Relaxed structures: Im-3m Li(110) on Pnma PdGe(011)

14 cells of Li(110) on 3 of PdGe(011), with [1-1-5] along [11-1]; the film is strained by +2.8% and +1.6% in the plane and −1.6% along its normal. The learned potential PET-MAD placed the film on the substrate, for up to three pairs of terminations. DFT then relaxed up to 6 Å on each side of the interface, with the rest of the substrate held and the rest of the film rigid, and the same atoms of each slab alone.

The interface (Ge48Li70Pd48), relaxed in r2SCAN+rVV10:
166
Lattice="5.7658 7.217 0 -11.5315 7.217 0 0 0 35.84" pbc="T T F"
Ge -4.769 4.028 7.005
Ge 0.997 4.028 7.005
Ge -9.634 7.635 7.009
Ge -3.868 7.635 7.009
Ge 1.898 7.635 7.009
Ge -4.769 11.245 7.005
Pd -2.907 2.593 7.866
Pd -5.736 6.201 7.859
Pd 0.03 6.201 7.859
Pd -8.673 9.81 7.866
Pd -2.907 9.81 7.866
Pd -5.736 13.418 7.859
Pd 0.079 1.876 8.102
Pd -8.72 5.485 8.107
Pd -2.955 5.485 8.107
Pd 2.811 5.485 8.107
Pd -5.687 9.093 8.102
Pd 0.079 9.093 8.102
Ge -1.06 4.018 8.793
Ge -7.582 7.627 8.791
Ge -1.816 7.627 8.791
Ge 3.95 7.627 8.791
Ge -6.826 11.235 8.793
Ge -1.06 11.235 8.793
Ge -4.666 5.673 9.996
Ge 1.099 5.673 9.996
Ge -9.748 9.282 9.997
Ge -3.982 9.282 9.997
Ge 1.784 9.282 9.997
Ge -4.666 12.89 9.996
Pd -0.046 0.582 10.791
Pd -2.835 4.191 10.794
Pd 2.931 4.191 10.794
Pd -5.812 7.799 10.791
Pd -0.046 7.799 10.791
Pd -2.835 11.408 10.794
Pd 0.007 3.562 11.124
Pd -8.654 7.171 11.123
Pd -2.888 7.171 11.123
Pd 2.877 7.171 11.123
Pd -5.758 10.779 11.124
Pd 0.007 10.779 11.124
Ge -1.818 2.083 11.945
Ge -6.83 5.692 11.945
Ge -1.065 5.692 11.945
Ge -7.584 9.3 11.945
Ge -1.818 9.3 11.945
Ge -6.83 12.909 11.945
Ge -3.956 3.782 13.016
Ge 1.809 3.784 13.021
Ge -10.455 7.395 13.019
Ge -4.688 7.39 13.02
Ge 1.073 7.383 13.017
Ge -3.953 10.991 13.02
Pd -0.02 2.304 13.844
Pd -8.619 5.907 13.837
Pd -5.787 9.512 13.838
Pd -0.016 9.509 13.84
Pd -2.852 5.916 13.853
Pd 2.909 5.91 13.854
Pd -5.714 5.274 14.183
Pd 0.048 5.288 14.176
Pd -8.695 8.882 14.193
Pd -2.925 8.879 14.201
Pd 2.835 8.875 14.181
Pd -5.72 12.494 14.18
Ge -1.798 3.8 14.961
Ge -6.868 7.398 14.986
Ge -1.094 7.405 15.012
Ge 4.661 7.406 14.977
Ge -7.547 11.016 14.97
Ge -1.769 11.011 14.981
Ge 1.052 1.791 16.137
Ge -3.934 5.436 16.144
Ge -4.731 9.006 16.135
Ge 1.077 9.025 16.121
Ge -3.944 12.644 16.117
Ge 1.839 5.457 16.183
Pd -0.035 3.955 16.813
Pd -5.765 3.94 16.917
Pd -5.797 11.162 16.907
Pd -8.598 7.526 16.955
Pd -2.836 7.54 16.969
Pd 2.953 7.587 16.978
Pd -8.695 10.467 17.13
Pd -2.954 10.479 17.128
Pd -2.89 3.302 17.18
Pd -5.756 6.9 17.198
Pd 0.032 6.906 17.226
Pd -5.756 14.12 17.174
Ge 3.976 5.388 18.047
Ge -1.047 1.907 18.143
Ge -7.524 5.363 18.057
Ge -1.767 5.415 18.102
Ge -1.141 9.101 18.124
Ge -6.9 9.077 18.154
Li 1.392 8.932 18.734
Li -4.336 8.658 18.845
Li -4.127 12.977 18.819
Li -4.152 5.699 18.906
Li -10.043 8.628 18.868
Li 1.865 6.319 19.137
Li 0.15 4.134 19.321
Li -5.902 11.075 19.529
Li -5.937 3.823 19.591
Li -7.009 7.121 19.749
Li 4.743 7.124 19.707
Li -8.571 10.808 19.736
Li -2.811 10.773 19.736
Li -1.084 7.222 19.764
Li -2.485 3.391 19.935
Li 0.77 8.69 21.723
Li 0.592 2.597 21.78
Li -2.008 5.59 21.757
Li -10.441 6.623 21.821
Li -4.699 7.508 21.81
Li 3.897 5.158 21.854
Li -7.677 5.332 21.885
Li 0.998 5.675 21.926
Li 3.567 8.341 21.941
Li -7.763 8.977 21.863
Li -1.994 9.228 21.903
Li -4.752 4.402 22.061
Li -4.815 10.695 22.07
Li -0.542 1.513 24.294
Li -3.425 2.544 24.294
Li 2.34 3.575 24.294
Li -0.543 4.606 24.294
Li -3.425 5.637 24.294
Li -6.308 6.668 24.294
Li 2.34 6.668 24.294
Li -9.191 7.699 24.294
Li -0.543 7.699 24.294
Li -3.425 8.73 24.294
Li -6.308 9.761 24.294
Li -0.543 10.792 24.294
Li -3.425 11.823 24.294
Li -6.308 12.854 24.294
Li 0.906 2.536 26.683
Li -1.977 3.567 26.683
Li -4.86 4.598 26.683
Li -7.743 5.629 26.683
Li 0.906 5.629 26.683
Li -10.626 6.66 26.683
Li -1.977 6.66 26.683
Li -4.86 7.691 26.683
Li 3.789 7.691 26.683
Li -7.743 8.722 26.683
Li 0.906 8.722 26.683
Li -1.977 9.753 26.683
Li -4.86 10.784 26.683
Li -7.743 11.815 26.683
Li -0.542 1.51 29.022
Li -3.425 2.541 29.022
Li 2.341 3.572 29.022
Li -0.542 4.603 29.022
Li -3.425 5.634 29.022
Li -6.308 6.665 29.022
Li 2.341 6.665 29.022
Li -9.191 7.696 29.022
Li -0.542 7.696 29.022
Li -3.425 8.727 29.022
Li -6.308 9.758 29.022
Li -0.542 10.789 29.022
Li -3.425 11.82 29.022
Li -6.308 12.851 29.022

The strained slab of Im-3m Li(110) alone (Li70), relaxed in r2SCAN+rVV10:
70
Lattice="5.7658 7.217 0 -11.5315 7.217 0 0 0 23.04" pbc="T T F"
Li -0.544 1.529 6.795
Li -3.427 2.56 6.795
Li 2.339 3.591 6.795
Li -0.544 4.622 6.795
Li -3.427 5.653 6.795
Li -6.31 6.684 6.795
Li 2.339 6.684 6.795
Li -9.193 7.715 6.795
Li -0.544 7.715 6.795
Li -3.427 8.746 6.795
Li -6.31 9.777 6.795
Li -0.544 10.808 6.795
Li -3.427 11.839 6.795
Li -6.31 12.87 6.795
Li 0.902 2.557 9.133
Li -1.981 3.588 9.133
Li -4.864 4.619 9.133
Li -7.747 5.65 9.133
Li 0.902 5.65 9.133
Li -10.629 6.681 9.133
Li -1.981 6.681 9.133
Li -4.864 7.712 9.133
Li 3.785 7.712 9.133
Li -7.747 8.743 9.133
Li 0.902 8.743 9.133
Li -1.981 9.774 9.133
Li -4.864 10.805 9.133
Li -7.747 11.836 9.133
Li -0.544 1.53 11.517
Li -3.427 2.562 11.517
Li 2.339 3.592 11.517
Li -0.544 4.623 11.517
Li -3.427 5.654 11.517
Li -6.31 6.685 11.517
Li 2.339 6.685 11.517
Li -9.193 7.716 11.517
Li -0.544 7.716 11.517
Li -3.427 8.747 11.517
Li -6.31 9.778 11.517
Li -0.544 10.809 11.517
Li -3.427 11.84 11.517
Li -6.31 12.871 11.517
Li 0.904 2.554 13.906
Li -1.978 3.584 13.906
Li -4.861 4.615 13.906
Li -7.744 5.646 13.906
Li 0.904 5.646 13.906
Li -10.627 6.677 13.906
Li -1.978 6.678 13.906
Li -4.861 7.708 13.906
Li 3.787 7.708 13.906
Li -7.744 8.739 13.906
Li 0.904 8.739 13.906
Li -1.979 9.771 13.906
Li -4.861 10.802 13.906
Li -7.744 11.832 13.906
Li -0.543 1.527 16.245
Li -3.426 2.558 16.245
Li 2.34 3.589 16.245
Li -0.543 4.62 16.245
Li -3.426 5.651 16.245
Li -6.309 6.682 16.245
Li 2.34 6.682 16.245
Li -9.192 7.713 16.245
Li -0.543 7.713 16.245
Li -3.426 8.744 16.245
Li -6.309 9.775 16.245
Li -0.543 10.806 16.245
Li -3.426 11.837 16.245
Li -6.309 12.868 16.245
